Relaxed structures: Fm-3m CaF2(110) on R-3m NaLuS2(10-14)

3 cells of CaF2(110) on 2 of NaLuS2(10-14), with [1-10] along [1-210]; the film is strained by +0.7% and −2.8% in the plane and +0.8% along its normal. The learned potential PET-MAD placed the film on the substrate, for up to three pairs of terminations. DFT then relaxed up to 6 Å on each side of the interface, with the rest of the substrate held and the rest of the film rigid, and the same atoms of each slab alone.

The interface (30 Ca, 60 F, 14 Lu, 14 Na and 28 S atoms), relaxed in r2SCAN+rVV10:
146
Lattice="3.8648 0 0 0 15.8331 0 0 0 50.4" pbc="T T F"
S 1.936 6.633 6.81
S 1.936 14.55 6.81
Na 0.004 4.527 6.927
Na 0.004 12.443 6.927
S 1.935 2.329 7.038
S 1.935 10.246 7.038
Lu 0.002 0.44 7.138
Lu 0.002 8.357 7.138
S 0.001 0.579 9.707
Lu 1.933 2.466 9.71
Na 1.932 6.378 9.691
S 0.001 8.496 9.707
Lu 1.933 10.383 9.71
Na 1.932 14.295 9.691
S 0.001 4.301 9.807
S 0.001 12.217 9.807
S 1.932 2.478 12.405
S 1.932 10.394 12.405
Na 0 0.369 12.494
Lu 0 4.328 12.494
Na 0 8.286 12.494
Lu 0 12.244 12.494
S 1.932 6.177 12.582
S 1.932 14.094 12.582
S 0 4.365 15.17
S 0 12.281 15.17
S 0 0.148 15.347
Na 1.932 2.256 15.258
Lu 1.932 6.214 15.258
S 0 8.064 15.347
Na 1.932 10.173 15.258
Lu 1.932 14.131 15.258
S 1.932 6.252 17.934
S 1.932 14.168 17.934
Lu 0 0.185 18.023
Na 0 4.143 18.023
Lu 0 8.101 18.023
Na 0 12.06 18.023
S 1.932 2.034 18.111
S 1.932 9.951 18.111
S 0.001 0.23 20.725
S 0.001 8.111 20.668
Lu 1.933 2.068 20.797
Na 1.933 6.008 20.802
Lu 1.933 9.957 20.764
Na 1.933 13.934 20.81
S 0.001 3.916 20.936
S 0.001 11.788 20.852
Na 0.001 7.927 23.404
S 1.934 2.158 23.485
S 1.934 9.932 23.452
Lu 0.001 11.756 23.507
Lu 0.002 4.093 23.625
S 1.934 13.591 23.608
S 1.934 5.873 23.708
Na 0.002 15.721 23.82
F 0.002 11.641 25.696
F 0.002 3.583 25.758
F 0.002 8.775 26.075
F 0.002 0.964 26.192
Ca 1.934 2.173 26.208
Ca 1.935 7.451 26.195
F 0.002 6.247 26.322
Ca 1.934 12.996 26.265
F 0.002 14.138 26.366
Ca 0.002 10.119 27.909
F 1.935 11.481 27.939
F 1.935 3.568 27.981
F 1.935 0.949 28.133
Ca 0.002 4.922 28.056
F 1.935 8.845 28.051
Ca 0.002 15.478 28.135
F 1.935 6.185 28.158
F 1.935 14.178 28.209
F 0.002 11.466 29.92
F 0.002 0.967 30.038
Ca 1.935 2.272 30.015
F 0.002 3.581 29.971
F 0.002 6.217 30.019
Ca 1.935 7.548 29.998
F 0.002 8.867 29.96
Ca 1.935 12.781 30.002
F 0.002 14.109 30.046
F 1.935 0.936 31.92
F 1.935 3.575 31.92
Ca 0.002 4.894 31.92
F 1.935 6.213 31.92
F 1.935 8.852 31.92
Ca 0.002 10.172 31.92
F 1.935 11.491 31.92
F 1.935 14.13 31.92
Ca 0.002 15.449 31.92
F 0.002 0.936 33.854
Ca 1.935 2.255 33.854
F 0.002 3.575 33.854
F 0.002 6.213 33.854
Ca 1.935 7.533 33.854
F 0.002 8.852 33.854
F 0.002 11.491 33.854
Ca 1.935 12.811 33.854
F 0.002 14.13 33.854
F 1.935 0.936 35.787
F 1.935 3.575 35.787
Ca 0.002 4.894 35.787
F 1.935 6.213 35.787
F 1.935 8.852 35.787
Ca 0.002 10.172 35.787
F 1.935 11.491 35.787
F 1.935 14.13 35.787
Ca 0.002 15.449 35.787
F 0.002 0.936 37.721
Ca 1.935 2.255 37.721
F 0.002 3.575 37.721
F 0.002 6.213 37.721
Ca 1.935 7.533 37.721
F 0.002 8.852 37.721
F 0.002 11.491 37.721
Ca 1.935 12.811 37.721
F 0.002 14.13 37.721
Ca 0.003 4.893 39.636
Ca 0.003 10.171 39.636
Ca 0.003 15.449 39.636
F 1.935 0.937 39.665
F 1.936 3.571 39.665
F 1.935 6.215 39.665
F 1.936 8.848 39.665
F 1.935 11.492 39.665
F 1.936 14.126 39.665
F 0.004 0.94 41.567
F 0.003 3.568 41.567
F 0.004 6.218 41.567
F 0.003 8.846 41.567
F 0.004 11.496 41.567
F 0.003 14.123 41.567
Ca 1.935 2.254 41.658
Ca 1.935 7.531 41.658
Ca 1.935 12.809 41.658
Ca 0.005 4.892 43.365
Ca 0.005 10.169 43.365
Ca 0.005 15.447 43.365
F 1.938 0.879 43.533
F 1.937 3.624 43.541
F 1.938 6.157 43.533
F 1.937 8.901 43.541
F 1.938 11.435 43.533
F 1.937 14.179 43.541

The strained slab of Fm-3m CaF2(110) alone (30 Ca and 60 F atoms), relaxed in r2SCAN+rVV10:
90
Lattice="3.8648 0 0 0 15.8331 0 0 0 30.72" pbc="T T F"
F 0.006 0.953 6.667
F 0.006 3.493 6.669
F 0.006 6.23 6.668
F 0.006 8.771 6.669
F 0.006 11.508 6.667
F 0.006 14.049 6.669
Ca 1.938 2.223 6.821
Ca 1.938 7.501 6.821
Ca 1.938 12.779 6.821
Ca 0.005 4.862 8.537
Ca 0.005 10.14 8.536
Ca 0.005 15.418 8.537
F 1.938 0.899 8.625
F 1.938 3.548 8.625
F 1.938 6.177 8.625
F 1.938 8.826 8.625
F 1.938 11.454 8.625
F 1.938 14.103 8.625
F 0.005 0.902 10.524
F 0.005 3.544 10.524
F 0.005 6.18 10.524
F 0.005 8.822 10.524
F 0.005 11.458 10.524
F 0.005 14.1 10.524
Ca 1.938 2.224 10.554
Ca 1.938 7.501 10.554
Ca 1.938 12.779 10.554
F 1.937 0.904 12.46
F 1.937 3.543 12.46
Ca 0.005 4.863 12.46
F 1.937 6.182 12.46
F 1.937 8.821 12.46
Ca 0.005 10.14 12.46
F 1.937 11.46 12.46
F 1.937 14.099 12.46
Ca 0.005 15.418 12.46
F 0.005 0.904 14.393
Ca 1.937 2.224 14.393
F 0.005 3.543 14.393
F 0.005 6.182 14.393
Ca 1.937 7.501 14.393
F 0.005 8.821 14.393
F 0.005 11.46 14.393
Ca 1.937 12.779 14.393
F 0.005 14.099 14.393
F 1.937 0.904 16.327
F 1.937 3.543 16.327
Ca 0.005 4.863 16.327
F 1.937 6.182 16.327
F 1.937 8.821 16.327
Ca 0.005 10.14 16.327
F 1.937 11.46 16.327
F 1.937 14.099 16.327
Ca 0.005 15.418 16.327
F 0.005 0.904 18.261
Ca 1.937 2.224 18.261
F 0.005 3.543 18.261
F 0.005 6.182 18.261
Ca 1.937 7.501 18.261
F 0.005 8.821 18.261
F 0.005 11.46 18.261
Ca 1.937 12.779 18.261
F 0.005 14.099 18.261
F 1.938 0.905 20.205
F 1.938 3.539 20.205
Ca 0.005 4.862 20.175
F 1.938 6.183 20.205
F 1.938 8.817 20.205
Ca 0.005 10.14 20.175
F 1.938 11.461 20.205
F 1.938 14.095 20.205
Ca 0.005 15.417 20.175
F 0.006 0.909 22.107
F 0.006 3.536 22.107
F 0.006 6.187 22.107
F 0.006 8.814 22.107
F 0.006 11.464 22.107
F 0.006 14.092 22.107
Ca 1.938 2.222 22.198
Ca 1.938 7.5 22.198
Ca 1.938 12.778 22.198
Ca 0.007 4.86 23.905
Ca 0.007 10.138 23.905
Ca 0.007 15.415 23.905
F 1.941 0.848 24.073
F 1.94 3.592 24.081
F 1.941 6.125 24.073
F 1.94 8.87 24.081
F 1.941 11.403 24.073
F 1.94 14.148 24.081
